Relaxed structures: P63/mmc Hf3Al3C5(0001) on I-42d AgGaS2(101)

11 cells of Hf3Al3C5(0001) on 3 of AgGaS2(101), with [1-100] along [010]; the film is strained by +0.0% and −2.8% in the plane and +0.9% along its normal. The learned potential PET-MAD placed the film on the substrate, for up to three pairs of terminations. DFT then relaxed up to 6 Å on each side of the interface, with the rest of the substrate held and the rest of the film rigid, and the same atoms of each slab alone.

The interface (30 Ag, 33 Al, 55 C, 30 Ga, 33 Hf and 60 S atoms), relaxed in r2SCAN+rVV10:
241
Lattice="5.7346 0 0 -2.8673 17.7005 0 0 0 51.2" pbc="T T F"
S 0.87 5.686 6.75
S 3.737 11.586 6.75
S 0.87 17.486 6.75
Ag 2.686 4.28 7.21
Ag -0.181 10.181 7.21
Ag 2.686 16.081 7.21
Ag 5.454 1.109 7.994
Ag 2.586 7.009 7.994
Ag -0.281 12.909 7.994
S 4.417 3.369 8.524
S 1.55 9.27 8.524
S -1.318 15.17 8.524
Ga 0.08 5.209 8.787
Ga 2.948 11.109 8.787
Ga 0.081 17.009 8.787
S 1.679 1.091 9.514
S 4.546 6.991 9.514
S 1.679 12.891 9.514
Ga 2.863 2.936 10.168
Ga -0.004 8.836 10.168
Ga 2.863 14.736 10.168
S 1.426 4.65 10.584
S -1.441 10.55 10.584
S 1.426 16.45 10.584
Ag 0.019 0.664 11.389
Ag 2.887 6.564 11.389
Ag 0.019 12.464 11.389
S 4.084 2.476 12.032
S 1.217 8.376 12.032
S -1.651 14.277 12.032
Ag 0 4.3 12.658
Ag 2.867 10.2 12.658
Ag 0 16.1 12.658
S 1.434 0.329 13.474
S 4.301 6.229 13.474
S 1.434 12.129 13.474
Ga 2.867 2.046 13.911
Ga 0 7.947 13.911
Ga 2.867 13.847 13.911
S 1.651 3.87 14.538
S -1.216 9.77 14.538
S 1.651 15.67 14.538
Ga 2.867 5.693 15.164
Ga 0 11.593 15.164
Ga 2.867 17.493 15.164
S 4.301 1.511 15.601
S 1.434 7.411 15.601
S -1.434 13.311 15.601
Ag 0 3.44 16.417
Ag 2.867 9.34 16.417
Ag 0 15.24 16.417
S 4.084 5.263 17.043
S 1.217 11.163 17.043
S -1.651 17.064 17.043
Ag 2.867 1.186 17.67
Ag 0 7.087 17.67
Ag 2.867 12.987 17.67
S 1.434 3.115 18.486
S -1.434 9.015 18.486
S 1.434 14.916 18.486
Ga 2.867 4.833 18.923
Ga 0 10.733 18.923
Ga 2.867 16.634 18.923
S 4.518 0.756 19.549
S 1.651 6.657 19.549
S -1.217 12.557 19.549
Ga 0 2.58 20.176
Ga 2.867 8.48 20.176
Ga 0 14.38 20.176
S 4.301 4.298 20.613
S 1.434 10.198 20.613
S -1.434 16.098 20.613
Ag 2.867 0.326 21.429
Ag 0 6.227 21.429
Ag 2.867 12.127 21.429
S 1.217 2.15 22.055
S 4.084 8.05 22.055
S 1.216 13.95 22.055
Ag 2.867 3.973 22.682
Ag 0 9.873 22.682
Ag 2.867 15.773 22.682
S 4.301 0.002 23.498
S 1.434 5.902 23.498
S -1.434 11.802 23.498
Ga 0 1.72 23.935
Ga 2.867 7.62 23.935
Ga 0 13.52 23.935
S 4.518 3.543 24.561
S 1.651 9.443 24.561
S -1.216 15.344 24.561
Ga 0 5.367 25.188
Ga 2.867 11.267 25.188
Ga 0 17.167 25.188
S 1.393 1.125 25.645
S 4.303 7.071 25.623
S 1.359 12.917 25.696
Ag 2.667 3.173 26.276
Ag -0.19 9.164 26.354
Ag 2.707 14.937 26.387
S 1.254 5.073 27.023
S -1.693 10.988 27.126
S 1.238 16.877 27.112
Ag 0.331 0.724 27.945
Ag 3.27 6.558 27.885
S 4.445 2.685 28.055
S 1.548 8.405 28.056
Ag 0.285 12.443 28.115
S -1.266 14.542 28.259
Ga 0.035 4.34 28.781
Ga 2.835 10.081 28.85
Ga -0.001 16.288 28.953
S 1.878 0.527 29.909
S 4.676 6.033 29.88
Ga 0.624 7.78 30.037
Ga 3.495 2.329 30.067
S 1.694 11.618 30.062
S 1.8 3.993 30.151
S -1.134 9.403 30.165
Ga -1.681 13.946 30.401
S 1.549 15.621 30.505
Al 4.418 2.597 32.346
Al 4.417 5.878 32.316
Al 1.543 7.53 32.328
Al 1.546 10.809 32.316
Al 1.574 0.961 32.353
Al 1.539 4.24 32.373
Al -1.343 9.153 32.379
Al -1.296 12.373 32.377
Al 1.565 14.01 32.445
Al -1.293 15.499 32.427
Al 1.567 17.025 32.408
C 5.404 0.979 33.082
C -0.371 4.258 33.102
C 2.514 5.884 33.092
C 2.49 9.16 33.124
C 2.487 2.611 33.187
C -0.392 7.498 33.161
C -0.342 10.751 33.166
C 2.522 12.375 33.191
C -0.328 17.11 33.185
C -0.3 13.933 33.261
C 2.555 15.522 33.339
Hf 0.602 2.65 34.638
Hf 3.459 4.257 34.622
Hf 0.581 5.896 34.621
Hf 3.455 7.496 34.628
Hf 0.586 9.115 34.623
Hf 3.458 10.731 34.646
Hf 3.451 1.043 34.656
Hf 0.602 12.323 34.687
Hf -2.254 13.926 34.701
Hf 0.613 15.528 34.719
Hf -2.264 17.118 34.686
C 1.565 1.06 35.932
C 4.426 2.659 35.901
C 1.55 4.269 35.899
C 4.417 5.88 35.903
C 1.551 7.491 35.897
C -1.315 9.101 35.911
C 1.564 10.707 35.929
C -1.297 12.307 35.95
C 1.565 13.921 35.976
C -1.297 15.54 35.971
C 1.568 17.153 35.954
Hf 5.386 1.055 37.297
Hf 2.512 2.666 37.3
Hf -0.351 4.277 37.287
Hf 2.515 5.88 37.284
Hf -0.357 7.49 37.289
Hf 2.514 9.098 37.291
Hf -0.354 10.699 37.302
Hf 2.517 12.311 37.311
Hf -0.343 13.922 37.322
Hf 2.522 15.534 37.324
Hf -0.347 17.15 37.312
C 3.473 1.054 38.646
C 0.605 2.663 38.646
C 3.473 4.272 38.646
C 0.605 5.881 38.646
C 3.473 7.49 38.646
C 0.605 9.099 38.646
C 3.473 10.708 38.646
C 0.605 12.318 38.646
C 3.473 13.927 38.646
C 0.605 15.536 38.646
C -2.262 17.145 38.646
Hf 1.571 1.055 39.952
Hf 4.438 2.664 39.952
Hf 1.571 4.273 39.952
Hf 4.438 5.882 39.952
Hf 1.571 7.491 39.952
Hf -1.297 9.101 39.952
Hf 1.571 10.71 39.952
Hf -1.297 12.319 39.952
Hf 1.571 13.928 39.952
Hf -1.297 15.537 39.952
Hf 1.571 17.146 39.952
C 5.385 1.056 41.345
C 2.518 2.665 41.345
C -0.349 4.274 41.345
C 2.518 5.883 41.345
C -0.349 7.492 41.345
C 2.518 9.101 41.345
C -0.349 10.71 41.345
C 2.518 12.32 41.345
C -0.349 13.929 41.345
C 2.518 15.538 41.345
C -0.349 17.147 41.345
Al 3.477 1.057 42.264
Al 0.61 2.667 42.264
Al 3.477 4.276 42.264
Al 0.61 5.885 42.264
Al 3.477 7.494 42.264
Al 0.61 9.103 42.264
Al 3.477 10.712 42.264
Al 0.61 12.321 42.264
Al 3.477 13.93 42.264
Al 0.61 15.54 42.264
Al -2.258 17.149 42.264
C 3.48 1.053 44.222
C 0.613 2.662 44.222
C 3.48 4.271 44.222
C 0.613 5.88 44.222
C 3.48 7.49 44.222
C 0.613 9.099 44.222
C 3.48 10.708 44.222
C 0.613 12.317 44.222
C -2.254 13.926 44.222
C 0.613 15.535 44.222
C -2.254 17.144 44.222
Al 5.368 1.054 44.468
Al 2.501 2.663 44.468
Al -0.366 4.272 44.468
Al 2.501 5.881 44.468
Al -0.366 7.491 44.468
Al 2.501 9.1 44.468
Al -0.366 10.709 44.468
Al 2.501 12.318 44.468
Al -0.366 13.927 44.468
Al 2.501 15.536 44.468
Al -0.366 17.145 44.468

The strained slab of P63/mmc Hf3Al3C5(0001) alone (33 Al, 55 C and 33 Hf atoms), relaxed in r2SCAN+rVV10:
121
Lattice="5.7346 0 0 -2.8673 17.7005 0 0 0 25.6" pbc="T T F"
Al 1.595 1.094 6.757
Al 4.463 2.705 6.757
Al 1.595 4.316 6.756
Al 4.462 5.924 6.755
Al 1.595 7.531 6.755
Al -1.272 9.14 6.756
Al 1.596 10.75 6.757
Al -1.272 12.361 6.757
Al 1.596 13.971 6.755
Al -1.273 15.578 6.754
Al 1.596 17.185 6.755
C 5.427 1.095 7.457
C 2.559 2.705 7.454
C -0.308 4.314 7.457
C 2.56 5.923 7.461
C -0.307 7.532 7.46
C 2.56 9.141 7.458
C -0.308 10.75 7.455
C 2.559 12.36 7.455
C -0.307 13.969 7.459
C 2.56 15.578 7.464
C -0.307 17.186 7.458
Hf 3.493 1.095 9.025
Hf 0.625 2.705 9.026
Hf 3.493 4.315 9.025
Hf 0.625 5.924 9.025
Hf 3.492 7.532 9.025
Hf 0.625 9.141 9.025
Hf 3.493 10.75 9.025
Hf 0.625 12.36 9.025
Hf -2.242 13.97 9.025
Hf 0.625 15.578 9.025
Hf -2.243 17.186 9.025
C 1.595 1.096 10.266
C 4.462 2.705 10.265
C 1.595 4.314 10.266
C 4.462 5.923 10.266
C 1.595 7.533 10.266
C -1.272 9.142 10.266
C 1.595 10.751 10.265
C -1.272 12.36 10.266
C 1.595 13.969 10.266
C -1.272 15.578 10.267
C 1.595 17.188 10.266
Hf 5.418 1.096 11.641
Hf 2.551 2.705 11.641
Hf -0.316 4.315 11.641
Hf 2.551 5.924 11.642
Hf -0.316 7.533 11.641
Hf 2.551 9.142 11.641
Hf -0.316 10.751 11.641
Hf 2.551 12.36 11.641
Hf -0.316 13.969 11.641
Hf 2.551 15.578 11.642
Hf -0.316 17.187 11.641
C 3.51 1.096 12.981
C 0.642 2.705 12.981
C 3.51 4.314 12.981
C 0.643 5.923 12.981
C 3.51 7.532 12.981
C 0.642 9.141 12.981
C 3.51 10.751 12.981
C 0.642 12.36 12.981
C -2.225 13.969 12.981
C 0.642 15.578 12.981
C -2.225 17.187 12.981
Hf 1.608 1.097 14.288
Hf 4.475 2.706 14.288
Hf 1.608 4.315 14.288
Hf 4.475 5.924 14.288
Hf 1.608 7.534 14.288
Hf -1.26 9.143 14.288
Hf 1.608 10.752 14.288
Hf -1.26 12.361 14.288
Hf 1.608 13.97 14.288
Hf -1.26 15.579 14.288
Hf 1.608 17.188 14.288
C 5.422 1.098 15.68
C 2.555 2.707 15.68
C -0.312 4.316 15.68
C 2.555 5.925 15.68
C -0.312 7.534 15.68
C 2.555 9.143 15.68
C -0.312 10.753 15.68
C 2.555 12.362 15.68
C -0.312 13.971 15.68
C 2.555 15.58 15.68
C -0.312 17.189 15.68
Al 3.514 1.1 16.599
Al 0.647 2.709 16.599
Al 3.514 4.318 16.599
Al 0.647 5.927 16.599
Al 3.514 7.536 16.599
Al 0.647 9.145 16.599
Al 3.514 10.754 16.599
Al 0.647 12.363 16.599
Al -2.22 13.973 16.599
Al 0.647 15.582 16.599
Al -2.22 17.191 16.599
C 3.518 1.095 18.558
C 0.65 2.704 18.558
C 3.518 4.314 18.558
C 0.65 5.923 18.558
C 3.518 7.532 18.558
C 0.65 9.141 18.558
C 3.518 10.75 18.558
C 0.65 12.359 18.558
C -2.217 13.968 18.558
C 0.65 15.578 18.558
C -2.217 17.187 18.558
Al 5.406 1.096 18.803
Al 2.538 2.705 18.803
Al -0.329 4.315 18.803
Al 2.538 5.924 18.803
Al -0.329 7.533 18.803
Al 2.538 9.142 18.803
Al -0.329 10.751 18.803
Al 2.538 12.36 18.803
Al -0.329 13.969 18.803
Al 2.538 15.579 18.803
Al -0.329 17.188 18.803

The interface (30 Ag, 33 Al, 55 C, 30 Ga, 33 Hf and 60 S atoms), relaxed in r2SCAN+rVV10:
241
Lattice="5.7346 0 0 -2.8673 17.7005 0 0 0 51.2" pbc="T T F"
S 4.384 3.413 6.689
S 1.517 9.313 6.689
S -1.351 15.213 6.689
S 1.589 1.16 7.485
S 4.456 7.06 7.485
S 1.589 12.961 7.485
Ga -0.341 5.062 7.7
Ga 2.527 10.963 7.7
Ga -0.341 16.863 7.7
Ga 2.873 2.864 8.255
Ga 0.005 8.764 8.255
Ga 2.873 14.664 8.255
S 1.555 4.713 8.815
S -1.312 10.613 8.815
S 1.555 16.513 8.815
Ag 0.126 0.816 9.524
Ag 2.994 6.716 9.524
Ag 0.126 12.616 9.524
S 4.058 2.475 10.194
S 1.191 8.375 10.194
S -1.677 14.275 10.194
Ag -0.007 4.291 10.788
Ag 2.861 10.191 10.788
Ag -0.007 16.091 10.788
S 1.434 0.329 11.642
S 4.301 6.229 11.642
S 1.434 12.129 11.642
Ga 2.867 2.046 12.079
Ga 0 7.947 12.079
Ga 2.867 13.847 12.079
S 1.651 3.87 12.705
S -1.216 9.77 12.705
S 1.651 15.67 12.705
Ga 2.867 5.693 13.332
Ga 0 11.593 13.332
Ga 2.867 17.493 13.332
S 4.301 1.511 13.768
S 1.434 7.411 13.768
S -1.434 13.311 13.768
Ag 0 3.44 14.585
Ag 2.867 9.34 14.585
Ag 0 15.24 14.585
S 4.084 5.263 15.211
S 1.217 11.163 15.211
S -1.651 17.064 15.211
Ag 2.867 1.186 15.838
Ag 0 7.087 15.838
Ag 2.867 12.987 15.838
S 1.434 3.115 16.654
S -1.434 9.015 16.654
S 1.434 14.916 16.654
Ga 2.867 4.833 17.09
Ga 0 10.733 17.09
Ga 2.867 16.634 17.09
S 4.518 0.756 17.717
S 1.651 6.657 17.717
S -1.217 12.557 17.717
Ga 0 2.58 18.344
Ga 2.867 8.48 18.344
Ga 0 14.38 18.344
S 4.301 4.298 18.78
S 1.434 10.198 18.78
S -1.434 16.098 18.78
Ag 2.867 0.326 19.596
Ag 0 6.227 19.596
Ag 2.867 12.127 19.596
S 1.217 2.15 20.223
S 4.084 8.05 20.223
S 1.216 13.95 20.223
Ag 2.867 3.973 20.849
Ag 0 9.873 20.849
Ag 2.867 15.773 20.849
S 4.301 0.002 21.666
S 1.434 5.902 21.666
S -1.434 11.802 21.666
Ga 0 1.72 22.102
Ga 2.867 7.62 22.102
Ga 0 13.52 22.102
S 4.518 3.543 22.729
S 1.651 9.443 22.729
S -1.216 15.344 22.729
Ga 0 5.367 23.355
Ga 2.867 11.267 23.355
Ga 0 17.167 23.355
S 1.434 1.184 23.792
S 4.301 7.085 23.792
S 1.434 12.985 23.792
Ag 2.867 3.113 24.608
Ag 0 9.014 24.608
Ag 2.867 14.914 24.608
S 1.217 4.937 25.235
S -1.651 10.837 25.235
S 1.217 16.737 25.235
Ag -0.067 0.904 25.808
Ag 2.825 6.786 25.811
Ag 0.065 12.637 25.939
S 4.274 2.808 26.684
S 1.477 8.71 26.688
S -1.458 14.575 26.694
Ga -0.004 4.508 27.111
Ga 2.903 10.445 27.138
Ga -0.025 16.309 27.097
S 1.59 0.446 27.658
S 4.471 6.33 27.677
S 1.643 12.214 27.896
Ga 2.808 2.236 28.348
Ga 0.034 8.063 28.338
Ga 2.856 14.091 28.436
S -1.223 9.953 28.709
S 1.496 4.059 28.798
S 1.442 15.882 28.816
Ag 0.249 0.069 29.862
Ag 3.27 5.909 29.941
S 4.11 1.713 30.134
S 1.269 7.515 30.195
Ag 0.378 11.582 30.248
Ag -0.491 4.099 30.319
S -1.618 13.659 30.28
Ag -0.539 16.197 30.381
Ag 2.725 9.808 30.493
Al 0.984 0.12 32.313
Al 3.856 5.087 32.338
Al 3.814 1.781 32.4
Al 0.947 6.709 32.397
Al 1.043 9.947 32.437
Al 3.87 11.376 32.441
Al 0.958 12.922 32.446
Al -1.893 14.563 32.411
Al 0.949 3.433 32.483
Al 3.819 8.324 32.489
Al 0.988 16.252 32.497
C 1.911 1.795 33.141
C 1.927 14.615 33.108
C 4.781 0.166 33.22
C 4.789 3.401 33.236
C 1.903 5.051 33.158
C -0.932 6.684 33.23
C 1.938 8.266 33.312
C -0.877 9.844 33.311
C -0.926 13.007 33.31
C -0.928 16.21 33.255
C 1.981 11.452 33.414
Hf 2.875 0.169 34.7
Hf 0.002 1.785 34.689
Hf 2.888 3.42 34.682
Hf -0.007 5.033 34.711
Hf 2.878 6.646 34.701
Hf 0.023 8.248 34.726
Hf 2.893 13.022 34.731
Hf -0.003 14.633 34.73
Hf 2.898 16.274 34.702
Hf 2.877 9.847 34.789
Hf 0.026 11.44 34.766
C 0.973 0.178 35.961
C 3.837 1.795 35.968
C 0.974 3.405 35.973
C 3.841 5.01 35.966
C 0.979 6.615 35.997
C 3.848 8.219 36.02
C 0.987 9.832 36.039
C 3.853 11.454 36.039
C 0.983 13.066 36.022
C -1.886 14.671 35.996
C 0.981 16.273 35.983
Hf 1.933 1.798 37.345
Hf 4.794 0.183 37.356
Hf 4.801 3.395 37.355
Hf 1.927 5.008 37.352
Hf -0.932 6.62 37.367
Hf 1.937 8.223 37.374
Hf -0.929 9.835 37.379
Hf 1.938 11.449 37.391
Hf -0.932 13.056 37.379
Hf 1.939 14.67 37.352
Hf -0.93 16.273 37.366
C 2.891 0.184 38.71
C 0.024 1.793 38.71
C 2.891 3.402 38.71
C 0.024 5.011 38.71
C 2.891 6.62 38.71
C 0.024 8.229 38.71
C 2.891 9.838 38.71
C 0.024 11.448 38.71
C 2.891 13.057 38.71
C 0.024 14.666 38.71
C 2.891 16.275 38.71
Hf 0.989 0.185 40.016
Hf 3.857 1.794 40.016
Hf 0.989 3.403 40.016
Hf 3.857 5.012 40.016
Hf 0.989 6.622 40.016
Hf 3.857 8.231 40.016
Hf 0.989 9.84 40.016
Hf 3.857 11.449 40.016
Hf 0.989 13.058 40.016
Hf -1.878 14.667 40.016
Hf 0.989 16.276 40.016
C 4.804 0.186 41.409
C 1.937 1.795 41.409
C 4.804 3.404 41.409
C 1.936 5.013 41.409
C -0.931 6.622 41.409
C 1.937 8.231 41.409
C -0.931 9.841 41.409
C 1.936 11.45 41.409
C -0.931 13.059 41.409
C 1.937 14.668 41.409
C -0.931 16.277 41.409
Al 2.896 0.188 42.328
Al 0.028 1.797 42.328
Al 2.896 3.406 42.328
Al 0.028 5.015 42.328
Al 2.896 6.624 42.328
Al 0.028 8.233 42.328
Al 2.896 9.842 42.328
Al 0.028 11.451 42.328
Al 2.896 13.061 42.328
Al 0.028 14.67 42.328
Al 2.896 16.279 42.328
C 2.899 0.183 44.286
C 0.032 1.792 44.286
C 2.899 3.401 44.286
C 0.032 5.011 44.286
C 2.899 6.62 44.286
C 0.032 8.229 44.286
C 2.899 9.838 44.286
C 0.032 11.447 44.286
C 2.899 13.056 44.286
C 0.032 14.665 44.286
C 2.899 16.274 44.286
Al 4.787 0.184 44.532
Al 1.92 1.793 44.532
Al 4.787 3.402 44.532
Al 1.92 5.012 44.532
Al -0.948 6.621 44.532
Al 1.92 8.23 44.532
Al -0.948 9.839 44.532
Al 1.92 11.448 44.532
Al -0.948 13.057 44.532
Al 1.92 14.666 44.532
Al -0.948 16.276 44.532

The interface (30 Ag, 33 Al, 55 C, 30 Ga, 33 Hf and 60 S atoms), relaxed in r2SCAN+rVV10:
241
Lattice="5.7346 0 0 -2.8673 17.7005 0 0 0 51.2" pbc="T T F"
S 4.384 3.413 6.543
S 1.517 9.313 6.543
S -1.351 15.213 6.543
S 1.589 1.16 7.339
S 4.456 7.06 7.339
S 1.589 12.961 7.339
Ga -0.341 5.062 7.554
Ga 2.527 10.963 7.554
Ga -0.341 16.863 7.554
Ga 2.873 2.864 8.109
Ga 0.005 8.764 8.109
Ga 2.873 14.664 8.109
S 1.555 4.713 8.669
S -1.312 10.613 8.669
S 1.555 16.513 8.669
Ag 0.126 0.816 9.378
Ag 2.994 6.716 9.378
Ag 0.126 12.616 9.378
S 4.058 2.475 10.048
S 1.191 8.375 10.048
S -1.677 14.275 10.048
Ag -0.007 4.291 10.641
Ag 2.861 10.191 10.641
Ag -0.007 16.091 10.641
S 1.434 0.329 11.496
S 4.301 6.229 11.496
S 1.434 12.129 11.496
Ga 2.867 2.046 11.932
Ga 0 7.947 11.932
Ga 2.867 13.847 11.932
S 1.651 3.87 12.559
S -1.216 9.77 12.559
S 1.651 15.67 12.559
Ga 2.867 5.693 13.185
Ga 0 11.593 13.185
Ga 2.867 17.493 13.185
S 4.301 1.511 13.622
S 1.434 7.411 13.622
S -1.434 13.311 13.622
Ag 0 3.44 14.438
Ag 2.867 9.34 14.438
Ag 0 15.24 14.438
S 4.084 5.263 15.065
S 1.217 11.163 15.065
S -1.651 17.064 15.065
Ag 2.867 1.186 15.691
Ag 0 7.087 15.691
Ag 2.867 12.987 15.691
S 1.434 3.115 16.508
S -1.434 9.015 16.508
S 1.434 14.916 16.508
Ga 2.867 4.833 16.944
Ga 0 10.733 16.944
Ga 2.867 16.634 16.944
S 4.518 0.756 17.571
S 1.651 6.657 17.571
S -1.217 12.557 17.571
Ga 0 2.58 18.197
Ga 2.867 8.48 18.197
Ga 0 14.38 18.197
S 4.301 4.298 18.634
S 1.434 10.198 18.634
S -1.434 16.098 18.634
Ag 2.867 0.326 19.45
Ag 0 6.227 19.45
Ag 2.867 12.127 19.45
S 1.217 2.15 20.077
S 4.084 8.05 20.077
S 1.216 13.95 20.077
Ag 2.867 3.973 20.703
Ag 0 9.873 20.703
Ag 2.867 15.773 20.703
S 4.301 0.002 21.519
S 1.434 5.902 21.519
S -1.434 11.802 21.519
Ga 0 1.72 21.956
Ga 2.867 7.62 21.956
Ga 0 13.52 21.956
S 4.518 3.543 22.583
S 1.651 9.443 22.583
S -1.216 15.344 22.583
Ga 0 5.367 23.209
Ga 2.867 11.267 23.209
Ga 0 17.167 23.209
S 1.434 1.184 23.646
S 4.301 7.085 23.646
S 1.434 12.985 23.646
Ag 2.867 3.113 24.462
Ag 0 9.014 24.462
Ag 2.867 14.914 24.462
S 1.217 4.937 25.088
S -1.651 10.837 25.088
S 1.217 16.737 25.088
Ag 2.932 6.689 25.743
Ag 0.056 0.817 25.765
Ag 0.086 12.609 25.791
S 4.315 2.753 26.507
S 1.468 8.654 26.462
S -1.446 14.538 26.481
Ga 0.027 16.197 26.942
Ga 0.03 4.435 26.971
Ga 2.874 10.366 26.959
S 1.756 0.366 27.596
S 4.551 6.263 27.62
S 1.716 12.177 27.697
Ga 0.078 8.116 28.17
Ga 2.974 2.188 28.279
Ga 2.93 14.046 28.269
S -1.4 9.827 28.639
S 1.507 3.943 28.655
S 1.403 15.698 28.67
Ag 5.685 0.025 29.158
Ag -0.252 11.999 29.203
Ag 2.787 6.133 29.349
S 4.179 1.718 30.085
S 0.959 7.599 30.121
S -1.497 13.905 30.056
Ag -0.372 16.23 30.534
Ag -0.014 3.774 30.607
Ag 3.097 8.952 30.553
Al 3.755 0.847 32.422
Al -1.965 13.656 32.422
Al 0.856 8.782 32.508
Al 0.903 2.333 32.749
Al 3.7 3.977 32.699
Al 0.883 5.649 32.655
Al 3.788 7.191 32.721
Al 3.794 10.49 32.679
Al 0.906 12.054 32.661
Al 0.926 15.206 32.712
Al -2.028 16.866 32.679
C 2.778 8.84 32.844
C -0.088 16.88 32.767
C 5.6 0.765 32.934
C -0.106 3.999 32.86
C 2.763 5.608 32.907
C -0.059 10.424 32.884
C 2.782 12.073 32.913
C -0.111 13.635 32.948
C 2.79 15.234 32.947
C 2.759 2.373 32.989
C -0.097 7.218 33.02
Al 2.779 8.842 34.844
Al -0.08 16.885 34.816
Al -0.123 0.763 34.879
Al 2.789 2.368 34.905
Al -0.087 4.007 34.862
Al 2.776 5.606 34.88
Al -0.074 7.228 34.924
Al -0.058 10.425 34.855
Al 2.796 12.072 34.864
Al -0.108 13.641 34.882
Al 2.802 15.237 34.881
C 3.727 0.762 35.782
C 0.855 2.39 35.764
C 3.746 4 35.766
C 0.872 5.598 35.778
C 3.726 7.225 35.77
C 0.888 8.833 35.782
C 3.746 10.435 35.751
C 0.875 12.041 35.782
C -1.996 13.65 35.808
C 0.864 15.271 35.752
C -1.986 16.868 35.755
Hf 1.815 0.772 37.174
Hf 4.687 2.386 37.182
Hf 1.816 3.996 37.181
Hf 4.685 5.606 37.183
Hf 1.823 7.22 37.182
Hf -1.05 8.831 37.177
Hf 1.821 10.439 37.173
Hf -1.047 12.041 37.176
Hf 1.817 13.65 37.175
Hf -1.046 15.262 37.175
Hf 1.814 16.864 37.175
C -0.084 0.779 38.477
C 2.783 2.388 38.477
C -0.084 3.997 38.477
C 2.783 5.606 38.477
C -0.084 7.216 38.477
C 2.783 8.825 38.477
C -0.084 10.434 38.477
C 2.783 12.043 38.477
C -0.084 13.652 38.477
C 2.783 15.261 38.477
C -0.084 16.87 38.477
Hf 3.743 0.778 39.846
Hf 0.875 2.388 39.846
Hf 3.742 3.997 39.846
Hf 0.875 5.606 39.846
Hf 3.742 7.215 39.846
Hf 0.875 8.824 39.846
Hf 3.743 10.433 39.846
Hf 0.875 12.042 39.846
Hf -1.992 13.652 39.846
Hf 0.875 15.261 39.846
Hf -1.992 16.87 39.846
C 1.835 0.777 41.216
C 4.702 2.386 41.216
C 1.835 3.995 41.216
C 4.703 5.604 41.216
C 1.835 7.213 41.216
C -1.032 8.822 41.216
C 1.835 10.432 41.216
C -1.032 12.041 41.216
C 1.835 13.65 41.216
C -1.032 15.259 41.216
C 1.835 16.868 41.216
Hf -0.064 0.778 42.441
Hf 2.803 2.387 42.441
Hf -0.064 3.996 42.441
Hf 2.803 5.605 42.441
Hf -0.064 7.214 42.441
Hf 2.803 8.823 42.441
Hf -0.064 10.432 42.441
Hf 2.803 12.042 42.441
Hf -0.064 13.651 42.441
Hf 2.803 15.26 42.441
Hf -0.064 16.869 42.441
C 3.733 0.777 44.072
C 0.866 2.386 44.072
C 3.734 3.995 44.072
C 0.866 5.604 44.072
C 3.733 7.214 44.072
C 0.866 8.823 44.072
C 3.734 10.432 44.072
C 0.866 12.041 44.072
C -2.001 13.65 44.072
C 0.866 15.259 44.072
C -2.001 16.868 44.072
Al 1.837 0.779 44.679
Al 4.704 2.388 44.679
Al 1.837 3.997 44.679
Al 4.704 5.606 44.679
Al 1.837 7.216 44.679
Al -1.03 8.825 44.679
Al 1.837 10.434 44.679
Al -1.03 12.043 44.679
Al 1.837 13.652 44.679
Al -1.03 15.261 44.679
Al 1.837 16.87 44.679
